Relaxed structures from a DFT study of Al on Ga's site at the threading edge (a-type) dislocation in GaN (P63mc)

They can include metastable forms and reference structures, such as a clean host or a free molecule. Learned potentials proposed many of the starting structures, and made any amorphous part.

The defect in the dipole's cell (AlGa339N340, charge +2), relaxed in r2SCAN:
680
Lattice="27.1054 0 -0.0001 1.511 27.6512 -0.0001 0 0 10.3674" pbc="T T T"
Ga 19.519 1.559 -0.001
Ga 17.969 9.799 0.001
Ga 21.073 9.762 0.001
Ga 24.167 9.842 0
Ga 19.516 12.527 0.006
Ga 22.58 12.55 0.005
Ga 16.491 12.686 0.002
Ga 21.036 15.236 0.008
Ga 18.049 15.408 0.003
Ga 15.075 15.663 0.003
Ga 26.981 15.766 -0.001
Ga 12.077 15.865 0
Ga 19.647 18.098 0.002
Ga 16.728 18.42 0.008
Ga 25.33 18.48 0.002
Ga 13.699 18.609 0.003
Ga 1.271 18.687 0
Ga 10.622 18.75 0
Ga 18.873 21.115 0.015
Ga 21.031 23.716 0.011
Ga 17.524 23.902 0.009
Ga 24.548 23.925 0.006
Ga 14.139 24.085 0.001
Ga 27.953 24.109 0
Ga 19.342 26.503 0.003
Ga 22.72 26.505 0.003
Ga 15.937 26.667 0.003
Ga 26.143 26.672 0.002
Ga 2.445 26.847 -0.001
Ga 12.55 26.843 0
N 2.091 7.362 1.947
N 9.891 7.415 1.948
N 5.21 7.799 1.945
N 6.779 7.81 1.946
N 17.975 9.812 1.946
N 21.076 9.773 1.945
N 24.169 9.855 1.943
N 14.905 9.957 1.946
N 27.208 10.056 1.939
N 11.877 10.15 1.941
N 3.032 10.381 1.918
N 8.942 10.423 1.919
N 5.986 10.655 1.894
N 19.524 12.549 1.941
N 22.57 12.572 1.939
N 16.505 12.707 1.944
N 25.576 12.777 1.938
N 13.511 12.922 1.944
N 1.429 13.073 1.934
N 10.533 13.142 1.934
N 4.434 13.299 1.924
N 7.525 13.32 1.924
N 21.031 15.271 1.932
N 18.058 15.425 1.938
N 24.007 15.467 1.933
N 15.092 15.692 1.948
N 26.96 15.79 1.941
N 12.092 15.886 1.942
N 2.878 15.996 1.936
N 9.058 16.037 1.937
N 5.966 16.074 1.935
N 19.613 18.125 1.948
N 22.439 18.098 1.916
N 25.332 18.501 1.946
N 13.698 18.627 1.947
N 1.268 18.701 1.942
N 4.375 18.805 1.942
N 7.509 18.824 1.943
N 10.628 18.761 1.944
N 23.342 21.164 1.945
N 15.512 21.313 1.946
N 26.56 21.354 1.944
N 19.519 1.53 1.964
N 16.191 1.587 1.964
N 22.856 1.573 1.964
N 12.819 1.743 1.963
N 26.248 1.723 1.962
N 2.559 1.909 1.964
N 9.422 1.924 1.965
N 5.994 2.086 1.97
N 17.879 4.277 1.958
N 21.163 4.262 1.957
N 24.472 4.333 1.957
N 14.584 4.371 1.958
N 0.73 4.493 1.959
N 11.241 4.535 1.961
N 4.167 4.707 1.968
N 7.817 4.727 1.969
N 19.522 7.006 1.952
N 22.733 7.027 1.951
N 16.32 7.073 1.952
N 25.955 7.143 1.951
N 13.118 7.215 1.952
N 16.719 18.442 1.952
N 18.755 21.104 1.972
N 12.326 21.45 1.952
N 2.668 21.486 1.95
N 9.117 21.538 1.951
N 5.895 21.552 1.95
N 21.03 23.64 1.993
N 17.535 23.862 1.978
N 24.539 23.885 1.974
N 14.144 24.061 1.963
N 27.948 24.081 1.962
N 4.195 24.223 1.959
N 10.811 24.21 1.96
N 7.507 24.268 1.958
N 19.35 26.46 1.974
N 22.712 26.46 1.974
N 15.947 26.629 1.968
N 26.135 26.631 1.966
N 2.44 26.812 1.962
N 12.556 26.813 1.963
N 5.83 26.966 1.964
N 9.18 26.967 1.964
Ga 17.847 0.683 2.592
Ga 21.192 0.682 2.592
Ga 14.47 0.829 2.592
Ga 24.585 0.827 2.591
Ga 0.889 1.003 2.591
Ga 11.082 1.006 2.591
Ga 4.308 1.172 2.588
Ga 7.679 1.174 2.588
Ga 16.213 3.441 2.59
Ga 19.518 3.384 2.59
Ga 22.831 3.425 2.59
Ga 12.878 3.589 2.589
Ga 26.187 3.565 2.589
Ga 2.484 3.752 2.593
Ga 9.496 3.771 2.593
Ga 5.995 3.968 2.593
Ga 17.904 6.121 2.59
Ga 21.134 6.104 2.59
Ga 14.681 6.216 2.589
Ga 24.375 6.174 2.589
Ga 0.531 6.331 2.587
Ga 11.445 6.378 2.587
Ga 3.82 6.532 2.587
Ga 8.172 6.555 2.588
Ga 19.516 8.84 2.594
Ga 16.396 8.911 2.594
Ga 22.65 8.86 2.594
Ga 25.759 8.975 2.593
Ga 13.319 9.057 2.592
Ga 1.701 9.186 2.592
Ga 10.288 9.248 2.591
Ga 4.61 9.555 2.583
Ga 7.376 9.573 2.582
Ga 17.972 11.634 2.597
Ga 21.056 11.59 2.597
Ga 24.134 11.677 2.595
Ga 14.939 11.795 2.593
Ga 27.154 11.893 2.589
Ga 11.942 11.998 2.589
Ga 3.007 12.199 2.586
Ga 8.971 12.243 2.586
Ga 5.986 12.409 2.585
Ga 19.504 14.344 2.604
Ga 22.575 14.368 2.601
Ga 16.491 14.528 2.597
Ga 25.586 14.596 2.592
Ga 13.52 14.765 2.591
Ga 1.437 14.899 2.589
Ga 10.527 14.971 2.588
Ga 4.445 15.101 2.588
Ga 7.505 15.122 2.588
Ga 21.025 17.018 2.618
Ga 18.039 17.208 2.598
Ga 24.032 17.249 2.595
Ga 15.125 17.529 2.599
Ga 26.937 17.618 2.594
Ga 12.114 17.72 2.59
Ga 2.858 17.815 2.59
Ga 5.95 17.893 2.588
Ga 9.051 17.858 2.589
Ga 16.946 20.272 2.585
Ga 25.114 20.322 2.588
Ga 1.119 20.522 2.587
Ga 13.855 20.456 2.588
Ga 4.306 20.631 2.587
Ga 10.691 20.591 2.587
Ga 7.504 20.652 2.587
Ga 19.184 22.938 2.614
Ga 22.882 22.975 2.611
Ga 15.762 23.139 2.595
Ga 26.318 23.176 2.592
Ga 2.564 23.317 2.588
Ga 12.431 23.284 2.589
Ga 5.865 23.386 2.587
Ga 9.143 23.374 2.588
Ga 21.029 25.569 2.596
Ga 17.602 25.721 2.593
Ga 24.47 25.739 2.592
Ga 14.203 25.902 2.592
Ga 27.887 25.919 2.591
Ga 4.169 26.065 2.589
Ga 7.506 26.113 2.588
Ga 10.835 26.055 2.589
Al 19.59 19.727 2.741
Ga 22.421 19.768 2.683
N 26.177 3.585 4.549
N 17.909 6.127 4.543
N 21.127 6.113 4.543
N 14.707 6.217 4.541
N 24.348 6.181 4.541
N 0.448 6.323 4.536
N 11.532 6.365 4.537
N 3.561 6.491 4.516
N 8.436 6.511 4.517
N 19.514 8.841 4.538
N 16.4 8.905 4.537
N 22.643 8.861 4.536
N 13.338 9.043 4.534
N 25.741 8.968 4.532
N 1.661 9.168 4.526
N 10.331 9.225 4.528
N 4.537 9.541 4.495
N 7.452 9.558 4.495
N 17.965 11.629 4.535
N 21.055 11.591 4.536
N 24.139 11.672 4.532
N 14.936 11.783 4.534
N 27.156 11.883 4.529
N 11.941 11.981 4.532
N 3.001 12.196 4.518
N 8.977 12.238 4.518
N 5.987 12.375 4.505
N 19.498 14.345 4.534
N 22.584 14.368 4.53
N 16.492 14.526 4.534
N 25.586 14.599 4.529
N 13.518 14.75 4.536
N 1.439 14.893 4.528
N 10.523 14.962 4.529
N 4.449 15.087 4.523
N 7.498 15.107 4.523
N 21.032 17.009 4.525
N 18.083 17.241 4.525
N 23.98 17.291 4.519
N 15.154 17.521 4.542
N 26.909 17.616 4.535
N 12.124 17.712 4.537
N 2.848 17.81 4.533
N 5.945 17.889 4.532
N 9.05 17.851 4.534
N 20.218 19.85 4.486
N 21.794 19.871 4.497
N 17.163 20.244 4.536
N 24.905 20.304 4.536
N 13.918 20.453 4.547
N 28.163 20.523 4.544
N 4.287 20.636 4.542
N 10.709 20.592 4.544
N 7.502 20.657 4.542
N 5.861 23.401 4.549
N 9.146 23.386 4.549
N 17.845 0.699 4.559
N 21.194 0.7 4.559
N 14.471 0.85 4.555
N 24.583 0.853 4.554
N 0.886 1.029 4.555
N 11.085 1.027 4.556
N 4.312 1.204 4.559
N 7.675 1.203 4.559
N 19.518 3.397 4.551
N 22.828 3.443 4.55
N 16.215 3.455 4.551
N 12.887 3.603 4.55
N 2.47 3.766 4.556
N 9.511 3.78 4.557
N 5.995 4.026 4.569
N 19.214 22.942 4.582
N 22.851 22.965 4.576
N 15.791 23.128 4.562
N 26.29 23.171 4.559
N 2.55 23.33 4.551
N 12.443 23.293 4.553
N 21.03 25.581 4.572
N 17.606 25.741 4.561
N 24.464 25.759 4.559
N 14.21 25.918 4.557
N 27.88 25.94 4.555
N 4.168 26.09 4.554
N 7.505 26.133 4.553
N 10.834 26.076 4.555
Ga 4.884 7.716 5.079
Ga 7.11 7.732 5.081
Ga 16.185 1.619 5.183
Ga 19.519 1.56 5.183
Ga 22.861 1.608 5.182
Ga 12.816 1.772 5.181
Ga 26.25 1.758 5.181
Ga 2.557 1.937 5.18
Ga 9.424 1.949 5.18
Ga 5.995 2.123 5.177
Ga 17.878 4.294 5.18
Ga 21.162 4.281 5.18
Ga 14.588 4.387 5.177
Ga 24.467 4.354 5.177
Ga 0.712 4.509 5.174
Ga 11.259 4.547 5.174
Ga 4.122 4.736 5.18
Ga 7.865 4.755 5.18
Ga 19.52 7.009 5.181
Ga 22.72 7.031 5.179
Ga 16.33 7.073 5.179
Ga 25.912 7.143 5.176
Ga 13.162 7.21 5.175
Ga 1.947 7.351 5.175
Ga 10.04 7.402 5.175
Ga 17.97 9.799 5.186
Ga 21.073 9.763 5.186
Ga 24.166 9.843 5.185
Ga 14.906 9.941 5.183
Ga 27.196 10.042 5.181
Ga 11.892 10.131 5.18
Ga 3.013 10.376 5.173
Ga 8.966 10.418 5.173
Ga 5.989 10.576 5.16
Ga 19.515 12.527 5.193
Ga 22.58 12.549 5.191
Ga 16.49 12.684 5.188
Ga 25.59 12.757 5.184
Ga 13.496 12.895 5.183
Ga 1.445 13.057 5.179
Ga 10.524 13.126 5.179
Ga 4.452 13.267 5.177
Ga 7.513 13.288 5.177
Ga 21.036 15.228 5.208
Ga 18.044 15.401 5.2
Ga 24.021 15.448 5.194
Ga 15.073 15.66 5.189
Ga 26.982 15.765 5.185
Ga 12.076 15.865 5.184
Ga 2.895 15.975 5.182
Ga 9.044 16.017 5.181
Ga 5.968 16.058 5.18
Ga 19.631 18.048 5.238
Ga 22.417 18.072 5.227
Ga 16.724 18.41 5.205
Ga 25.329 18.475 5.198
Ga 13.697 18.607 5.19
Ga 1.27 18.685 5.187
Ga 10.622 18.749 5.184
Ga 4.376 18.798 5.182
Ga 7.505 18.818 5.182
Ga 18.814 21.156 5.224
Ga 23.244 21.184 5.214
Ga 15.567 21.297 5.191
Ga 26.507 21.346 5.189
Ga 2.655 21.493 5.182
Ga 9.117 21.544 5.181
Ga 12.337 21.452 5.184
Ga 5.892 21.56 5.181
Ga 21.028 23.723 5.212
Ga 17.518 23.916 5.201
Ga 24.555 23.937 5.198
Ga 14.137 24.084 5.188
Ga 27.955 24.109 5.186
Ga 4.199 24.247 5.182
Ga 10.805 24.231 5.183
Ga 7.506 24.287 5.181
Ga 19.342 26.505 5.188
Ga 22.72 26.507 5.188
Ga 15.936 26.669 5.187
Ga 26.144 26.675 5.186
Ga 2.446 26.847 5.183
Ga 12.55 26.843 5.184
Ga 5.836 26.996 5.18
Ga 9.174 26.994 5.181
N 19.52 1.532 7.148
N 16.191 1.588 7.148
N 22.856 1.574 7.148
N 12.818 1.745 7.147
N 26.249 1.725 7.145
N 2.559 1.909 7.147
N 9.421 1.924 7.148
N 17.879 4.278 7.141
N 21.163 4.263 7.141
N 24.472 4.334 7.141
N 14.584 4.372 7.142
N 0.73 4.494 7.143
N 11.241 4.535 7.144
N 19.522 7.008 7.135
N 22.732 7.029 7.135
N 16.32 7.074 7.136
N 25.954 7.144 7.134
N 13.118 7.215 7.136
N 2.092 7.362 7.131
N 9.89 7.415 7.132
N 5.21 7.798 7.129
N 6.779 7.809 7.129
N 17.975 9.814 7.13
N 21.076 9.776 7.129
N 24.169 9.857 7.127
N 14.905 9.957 7.129
N 11.877 10.149 7.125
N 27.208 10.056 7.123
N 3.032 10.38 7.102
N 8.942 10.423 7.102
N 5.986 10.654 7.077
N 19.524 12.557 7.126
N 22.571 12.579 7.124
N 16.503 12.707 7.128
N 25.578 12.777 7.122
N 13.509 12.921 7.127
N 1.431 13.072 7.117
N 10.533 13.141 7.118
N 4.434 13.298 7.108
N 7.525 13.319 7.108
N 21.035 15.29 7.123
N 18.049 15.432 7.13
N 24.017 15.474 7.123
N 15.087 15.689 7.132
N 26.967 15.787 7.125
N 12.089 15.885 7.126
N 2.881 15.995 7.12
N 9.057 16.036 7.12
N 5.967 16.074 7.119
N 19.574 18.111 7.126
N 22.48 18.129 7.118
N 16.701 18.444 7.139
N 25.354 18.502 7.13
N 13.689 18.625 7.131
N 1.278 18.699 7.126
N 4.378 18.805 7.126
N 7.509 18.824 7.126
N 10.625 18.761 7.128
N 18.599 21.153 7.134
N 23.452 21.176 7.126
N 15.504 21.299 7.139
N 26.568 21.343 7.136
N 12.321 21.449 7.136
N 2.672 21.485 7.134
N 9.116 21.539 7.135
N 5.896 21.552 7.134
N 14.141 24.062 7.147
N 27.951 24.082 7.145
N 4.196 24.223 7.142
N 10.81 24.21 7.143
N 7.507 24.268 7.142
N 26.137 26.636 7.15
N 2.44 26.813 7.146
N 12.556 26.813 7.147
N 5.83 26.967 7.147
N 9.18 26.967 7.148
N 5.994 2.086 7.154
N 4.167 4.707 7.151
N 7.817 4.727 7.152
N 21.029 23.643 7.182
N 17.52 23.885 7.163
N 24.55 23.902 7.159
N 19.35 26.463 7.158
N 22.713 26.463 7.158
N 15.943 26.636 7.151
Ga 19.911 19.933 7.707
Ga 22.143 19.952 7.696
Ga 17.847 0.684 7.776
Ga 21.192 0.683 7.776
Ga 14.468 0.832 7.776
Ga 24.586 0.83 7.775
Ga 0.89 1.003 7.775
Ga 11.082 1.007 7.775
Ga 4.308 1.173 7.772
Ga 7.679 1.174 7.772
Ga 16.213 3.442 7.774
Ga 19.518 3.385 7.774
Ga 22.831 3.426 7.773
Ga 12.877 3.591 7.773
Ga 26.187 3.566 7.773
Ga 2.484 3.752 7.776
Ga 9.496 3.771 7.776
Ga 5.995 3.968 7.777
Ga 17.905 6.122 7.774
Ga 21.134 6.106 7.774
Ga 14.681 6.217 7.773
Ga 24.375 6.175 7.772
Ga 0.531 6.331 7.77
Ga 11.445 6.379 7.77
Ga 3.82 6.532 7.771
Ga 8.172 6.555 7.772
Ga 19.516 8.842 7.778
Ga 16.396 8.913 7.777
Ga 22.65 8.862 7.777
Ga 25.759 8.977 7.776
Ga 13.319 9.057 7.776
Ga 1.702 9.186 7.775
Ga 10.288 9.248 7.775
Ga 4.61 9.555 7.766
Ga 7.376 9.572 7.766
Ga 17.973 11.639 7.78
Ga 21.056 11.596 7.781
Ga 24.134 11.681 7.778
Ga 14.939 11.795 7.777
Ga 27.154 11.892 7.773
Ga 11.942 11.998 7.772
Ga 3.008 12.198 7.77
Ga 8.97 12.242 7.77
Ga 5.987 12.408 7.769
Ga 19.506 14.361 7.786
Ga 22.577 14.383 7.783
Ga 16.491 14.531 7.78
Ga 25.587 14.599 7.775
Ga 13.518 14.764 7.775
Ga 1.44 14.898 7.773
Ga 10.526 14.97 7.772
Ga 4.446 15.099 7.772
Ga 7.505 15.121 7.772
Ga 21.034 17.072 7.785
Ga 18.046 17.238 7.793
Ga 24.023 17.28 7.78
Ga 15.122 17.53 7.78
Ga 26.942 17.618 7.777
Ga 12.111 17.719 7.774
Ga 2.862 17.814 7.774
Ga 5.952 17.892 7.772
Ga 9.05 17.858 7.772
Ga 16.981 20.265 7.792
Ga 25.083 20.316 7.782
Ga 1.119 20.521 7.77
Ga 13.856 20.455 7.771
Ga 4.308 20.631 7.77
Ga 10.69 20.59 7.771
Ga 7.503 20.652 7.77
Ga 19.161 22.933 7.794
Ga 22.902 22.955 7.786
Ga 15.76 23.13 7.773
Ga 26.319 23.168 7.772
Ga 2.564 23.316 7.771
Ga 12.43 23.283 7.772
Ga 5.865 23.386 7.771
Ga 9.143 23.374 7.771
Ga 21.03 25.565 7.78
Ga 17.597 25.73 7.781
Ga 24.473 25.744 7.779
Ga 14.203 25.902 7.776
Ga 27.887 25.918 7.775
Ga 4.169 26.066 7.772
Ga 7.505 26.113 7.772
Ga 10.835 26.055 7.773
N 17.845 0.698 9.743
N 21.194 0.699 9.743
N 14.471 0.849 9.74
N 24.583 0.852 9.739
N 0.886 1.029 9.739
N 11.085 1.028 9.739
N 4.312 1.204 9.742
N 7.675 1.204 9.743
N 19.518 3.397 9.735
N 22.828 3.442 9.734
N 16.215 3.454 9.735
N 12.887 3.602 9.734
N 26.177 3.584 9.733
N 2.47 3.766 9.74
N 9.511 3.78 9.741
N 17.909 6.126 9.727
N 21.127 6.113 9.727
N 14.707 6.217 9.725
N 24.348 6.181 9.725
N 0.448 6.323 9.72
N 11.532 6.365 9.721
N 3.561 6.49 9.7
N 8.436 6.511 9.7
N 19.514 8.841 9.722
N 16.4 8.905 9.72
N 22.643 8.86 9.72
N 13.339 9.043 9.718
N 25.741 8.968 9.716
N 1.661 9.168 9.71
N 10.331 9.225 9.712
N 4.538 9.541 9.678
N 7.452 9.558 9.679
N 17.965 11.629 9.719
N 21.055 11.591 9.719
N 24.139 11.671 9.716
N 14.936 11.784 9.719
N 27.157 11.882 9.713
N 11.941 11.981 9.716
N 3.002 12.196 9.701
N 8.978 12.238 9.702
N 5.987 12.375 9.689
N 19.498 14.343 9.716
N 22.585 14.366 9.714
N 16.493 14.528 9.719
N 25.588 14.597 9.714
N 13.519 14.751 9.72
N 1.44 14.893 9.712
N 10.523 14.962 9.713
N 4.45 15.086 9.707
N 7.499 15.107 9.707
N 21.033 17.009 9.704
N 18.09 17.248 9.727
N 23.988 17.286 9.712
N 15.155 17.523 9.727
N 26.913 17.616 9.721
N 12.124 17.712 9.722
N 2.85 17.81 9.717
N 5.946 17.889 9.716
N 9.05 17.851 9.718
N 21.815 19.865 9.749
N 24.917 20.311 9.743
N 13.915 20.454 9.733
N 28.168 20.524 9.729
N 4.289 20.636 9.726
N 10.708 20.592 9.728
N 7.502 20.657 9.726
N 15.788 23.133 9.743
N 26.291 23.174 9.74
N 2.551 23.331 9.735
N 12.443 23.294 9.737
N 5.861 23.401 9.732
N 9.146 23.386 9.733
N 17.607 25.737 9.749
N 24.464 25.756 9.747
N 14.209 25.919 9.741
N 27.88 25.94 9.739
N 4.168 26.091 9.738
N 7.505 26.133 9.737
N 10.834 26.077 9.739
N 5.995 4.027 9.753
N 20.253 19.854 9.751
N 17.155 20.258 9.756
N 19.214 22.931 9.768
N 22.854 22.957 9.758
N 21.031 25.58 9.756
Ga 4.884 7.715 10.263
Ga 7.11 7.732 10.265
Ga 5.989 10.576 10.344
Ga 22.418 18.108 10.344
Ga 16.185 1.618 10.366
Ga 22.861 1.608 10.366
Ga 12.816 1.772 10.365
Ga 26.25 1.757 10.365
Ga 2.557 1.937 10.364
Ga 9.424 1.949 10.364
Ga 5.995 2.123 10.361
Ga 17.878 4.293 10.363
Ga 21.161 4.281 10.363
Ga 14.588 4.387 10.361
Ga 24.467 4.353 10.361
Ga 0.712 4.509 10.358
Ga 11.259 4.547 10.357
Ga 4.122 4.736 10.363
Ga 7.865 4.755 10.364
Ga 19.52 7.009 10.364
Ga 22.72 7.031 10.363
Ga 16.33 7.073 10.363
Ga 25.912 7.143 10.36
Ga 13.163 7.21 10.359
Ga 1.947 7.351 10.358
Ga 10.04 7.402 10.359
Ga 14.906 9.941 10.366
Ga 27.196 10.041 10.364
Ga 11.892 10.132 10.364
Ga 3.013 10.376 10.357
Ga 8.966 10.418 10.357
Ga 25.591 12.757 10.366
Ga 13.497 12.896 10.366
Ga 1.445 13.057 10.362
Ga 10.524 13.126 10.363
Ga 4.452 13.267 10.36
Ga 7.513 13.288 10.36
Ga 24.021 15.451 10.366
Ga 2.896 15.975 10.365
Ga 9.045 16.017 10.365
Ga 5.968 16.058 10.363
Ga 4.377 18.798 10.366
Ga 7.506 18.818 10.365
Ga 23.197 21.143 10.356
Ga 15.572 21.3 10.357
Ga 26.503 21.346 10.356
Ga 2.656 21.494 10.364
Ga 9.117 21.545 10.365
Ga 12.338 21.453 10.365
Ga 5.892 21.56 10.364
Ga 4.199 24.247 10.365
Ga 10.806 24.231 10.366
Ga 7.506 24.287 10.365
Ga 5.835 26.996 10.364
Ga 9.174 26.995 10.364
